Relaxed structures: Fm-3m BaO(100) on Fm-3m K2Se(110)

8 cells of BaO(100) on 3 of K2Se(110), with [011] along [001]; the film is strained by +3.8% and −2.1% in the plane and −0.4% along its normal. The learned potential PET-MAD placed the film on the substrate, for up to three pairs of terminations. DFT then relaxed up to 6 Å on each side of the interface, with the rest of the substrate held and the rest of the film rigid, and the same atoms of each slab alone.

The interface (56 Ba, 42 K, 56 O and 21 Se atoms), relaxed in r2SCAN+rVV10:
175
Lattice="0 7.6361 0 -16.1987 0 0 0 0 50.4" pbc="T T F"
K -13.504 1.771 7.398
K -8.104 1.771 7.398
K -2.705 1.771 7.398
K -13.504 5.866 7.394
K -8.104 5.866 7.394
K -2.704 5.866 7.394
Se -10.806 7.634 7.535
Se -5.407 7.634 7.535
Se -0.007 7.634 7.535
Se -13.506 3.818 9.992
Se -8.107 3.818 9.992
Se -2.707 3.818 9.992
K -10.803 1.921 10.107
K -5.404 1.921 10.107
K -0.004 1.921 10.107
K -10.803 5.715 10.111
K -5.403 5.715 10.111
K -0.004 5.715 10.111
Se -10.799 0 12.758
Se -5.4 0 12.758
Se 0 0 12.758
K -13.499 1.909 12.758
K -8.099 1.909 12.758
K -2.7 1.909 12.758
K -13.499 5.727 12.758
K -8.099 5.727 12.758
K -2.7 5.727 12.758
K -10.799 1.909 15.458
K -5.4 1.909 15.458
K 0 1.909 15.458
Se -13.499 3.818 15.458
Se -8.099 3.818 15.458
Se -2.7 3.818 15.458
K -10.799 5.727 15.458
K -5.4 5.727 15.458
K 0 5.727 15.458
Se -10.799 0 18.158
Se -5.4 0 18.158
Se 0 0 18.158
K -13.499 1.909 18.158
K -8.099 1.909 18.158
K -2.7 1.909 18.158
K -13.499 5.727 18.158
K -8.099 5.727 18.158
K -2.7 5.727 18.158
K -10.762 1.956 20.738
K -5.442 1.961 20.737
K -10.764 5.678 20.737
K -5.443 5.684 20.74
K -16.195 1.919 20.919
Se -13.477 3.818 20.945
Se -8.102 3.82 20.893
Se -2.722 3.823 20.939
K 0.001 5.723 20.921
Se -5.494 0.009 23.21
Se -10.706 7.633 23.207
Se -0.005 0.004 23.528
K -13.264 1.842 23.598
K -2.914 1.836 23.566
K -8.109 1.858 23.623
K -13.274 5.804 23.592
K -8.101 5.787 23.625
K -2.929 5.805 23.582
Ba -10.301 0.025 26.43
Ba -5.925 0.008 26.432
O -8.143 2.011 26.489
Ba -10.201 3.841 26.534
Ba -6.059 3.83 26.54
O -8.112 5.664 26.493
Ba -14.357 0.007 26.583
Ba -1.898 0.019 26.59
O -12.289 1.946 26.602
O -3.95 1.936 26.623
O -12.31 5.734 26.609
O -3.962 5.731 26.619
Ba -14.287 3.829 26.71
Ba -1.977 3.835 26.718
O -0.037 1.982 26.888
O -0.025 5.692 26.89
O -10.15 3.838 29.12
O -6.108 3.835 29.123
O -10.155 0.018 29.212
O -6.099 0.019 29.216
Ba -8.127 1.898 29.175
Ba -8.125 5.771 29.175
O -14.198 0.019 29.267
O -2.055 0.015 29.269
Ba -12.174 1.905 29.259
Ba -4.079 1.904 29.267
O -14.165 3.833 29.279
O -2.089 3.837 29.285
Ba -12.174 5.763 29.26
Ba -4.08 5.762 29.268
Ba -0.024 1.905 29.389
Ba -0.027 5.752 29.39
Ba -14.201 0.016 32.037
Ba -10.152 0.016 32.037
Ba -6.102 0.016 32.037
Ba -2.052 0.016 32.037
O -12.177 1.925 32.037
O -8.127 1.925 32.037
O -4.077 1.925 32.037
O -0.028 1.925 32.037
Ba -14.201 3.834 32.037
Ba -10.152 3.834 32.037
Ba -6.102 3.834 32.037
Ba -2.052 3.834 32.037
O -12.177 5.743 32.037
O -8.127 5.743 32.037
O -4.077 5.743 32.037
O -0.028 5.743 32.037
O -14.201 0.016 34.783
O -10.152 0.016 34.783
O -6.102 0.016 34.783
O -2.052 0.016 34.783
Ba -12.177 1.925 34.783
Ba -8.127 1.925 34.783
Ba -4.077 1.925 34.783
Ba -0.028 1.925 34.783
O -14.201 3.834 34.783
O -10.152 3.834 34.783
O -6.102 3.834 34.783
O -2.052 3.834 34.783
Ba -12.177 5.743 34.783
Ba -8.127 5.743 34.783
Ba -4.077 5.743 34.783
Ba -0.028 5.743 34.783
Ba -14.201 0.016 37.529
Ba -10.152 0.016 37.529
Ba -6.102 0.016 37.529
Ba -2.052 0.016 37.529
O -12.177 1.925 37.529
O -8.127 1.925 37.529
O -4.077 1.925 37.529
O -0.028 1.925 37.529
Ba -14.201 3.834 37.529
Ba -10.152 3.834 37.529
Ba -6.102 3.834 37.529
Ba -2.052 3.834 37.529
O -12.177 5.743 37.529
O -8.127 5.743 37.529
O -4.077 5.743 37.529
O -0.028 5.743 37.529
Ba -12.174 1.931 40.292
Ba -8.124 1.931 40.292
Ba -4.075 1.931 40.292
Ba -0.025 1.931 40.292
Ba -12.174 5.749 40.292
Ba -8.124 5.749 40.292
Ba -4.075 5.749 40.292
Ba -0.025 5.749 40.292
O -14.211 0.023 40.352
O -10.162 0.023 40.352
O -6.112 0.023 40.352
O -2.062 0.023 40.352
O -14.211 3.841 40.352
O -10.162 3.841 40.352
O -6.112 3.841 40.352
O -2.062 3.841 40.352
O -12.182 1.918 42.866
O -8.133 1.918 42.866
O -4.083 1.918 42.866
O -0.033 1.918 42.866
O -12.182 5.736 42.866
O -8.133 5.736 42.866
O -4.083 5.736 42.866
O -0.033 5.736 42.866
Ba -14.203 0.016 42.998
Ba -10.153 0.016 42.998
Ba -6.104 0.016 42.998
Ba -2.054 0.016 42.998
Ba -14.203 3.834 42.998
Ba -10.153 3.834 42.998
Ba -6.104 3.834 42.998
Ba -2.054 3.834 42.998

The strained slab of Fm-3m BaO(100) alone (56 Ba and 56 O atoms), relaxed in r2SCAN+rVV10:
112
Lattice="0 7.6361 0 -16.1987 0 0 0 0 30.24" pbc="T T F"
Ba -14.191 0.016 6.917
Ba -10.144 0.019 6.917
Ba -6.092 0.014 6.918
Ba -2.044 0.013 6.918
Ba -14.191 3.834 6.918
Ba -10.138 3.837 6.918
Ba -6.092 3.832 6.918
Ba -2.04 3.831 6.918
O -12.208 1.934 7.049
O -8.158 1.94 7.049
O -4.107 1.938 7.049
O -0.059 1.94 7.049
O -12.208 5.757 7.049
O -8.158 5.753 7.049
O -4.109 5.76 7.049
O -0.058 5.754 7.049
O -14.199 0.017 9.544
O -10.15 0.019 9.543
O -6.1 0.017 9.544
O -2.05 0.016 9.544
O -14.2 3.835 9.544
O -10.149 3.837 9.544
O -6.1 3.835 9.544
O -2.05 3.834 9.544
Ba -12.172 1.926 9.621
Ba -8.122 1.924 9.621
Ba -4.072 1.921 9.621
Ba -0.022 1.922 9.621
Ba -12.171 5.743 9.621
Ba -8.121 5.743 9.622
Ba -4.071 5.739 9.621
Ba -0.022 5.741 9.621
Ba -14.198 0.017 12.38
Ba -10.149 0.017 12.38
Ba -6.099 0.017 12.38
Ba -2.05 0.017 12.38
O -12.174 1.926 12.38
O -8.124 1.926 12.38
O -4.074 1.926 12.38
O -0.025 1.926 12.38
Ba -14.198 3.835 12.38
Ba -10.149 3.835 12.38
Ba -6.099 3.835 12.38
Ba -2.05 3.835 12.38
O -12.174 5.744 12.38
O -8.124 5.744 12.38
O -4.074 5.744 12.38
O -0.025 5.744 12.38
O -14.198 0.017 15.126
O -10.149 0.017 15.126
O -6.099 0.017 15.126
O -2.05 0.017 15.126
Ba -12.174 1.926 15.126
Ba -8.124 1.926 15.126
Ba -4.074 1.926 15.126
Ba -0.025 1.926 15.126
O -14.198 3.835 15.126
O -10.149 3.835 15.126
O -6.099 3.835 15.126
O -2.05 3.835 15.126
Ba -12.174 5.744 15.126
Ba -8.124 5.744 15.126
Ba -4.074 5.744 15.126
Ba -0.025 5.744 15.126
Ba -14.198 0.017 17.873
Ba -10.149 0.017 17.873
Ba -6.099 0.017 17.873
Ba -2.05 0.017 17.873
O -12.174 1.926 17.873
O -8.124 1.926 17.873
O -4.074 1.926 17.873
O -0.025 1.926 17.873
Ba -14.198 3.835 17.873
Ba -10.149 3.835 17.873
Ba -6.099 3.835 17.873
Ba -2.05 3.835 17.873
O -12.174 5.744 17.873
O -8.124 5.744 17.873
O -4.074 5.744 17.873
O -0.025 5.744 17.873
Ba -12.171 1.931 20.635
Ba -8.121 1.931 20.635
Ba -4.072 1.931 20.635
Ba -0.022 1.931 20.635
Ba -12.171 5.75 20.635
Ba -8.121 5.75 20.635
Ba -4.072 5.75 20.635
Ba -0.022 5.75 20.635
O -14.208 0.023 20.695
O -10.159 0.023 20.695
O -6.109 0.023 20.695
O -2.059 0.023 20.695
O -14.208 3.841 20.695
O -10.159 3.841 20.695
O -6.109 3.841 20.695
O -2.059 3.841 20.695
O -12.179 1.918 23.21
O -8.13 1.918 23.21
O -4.08 1.918 23.21
O -0.03 1.918 23.21
O -12.179 5.736 23.21
O -8.13 5.736 23.21
O -4.08 5.736 23.21
O -0.03 5.736 23.21
Ba -14.2 0.017 23.341
Ba -10.151 0.017 23.341
Ba -6.101 0.017 23.341
Ba -2.051 0.017 23.341
Ba -14.2 3.835 23.341
Ba -10.151 3.835 23.341
Ba -6.101 3.835 23.341
Ba -2.051 3.835 23.341
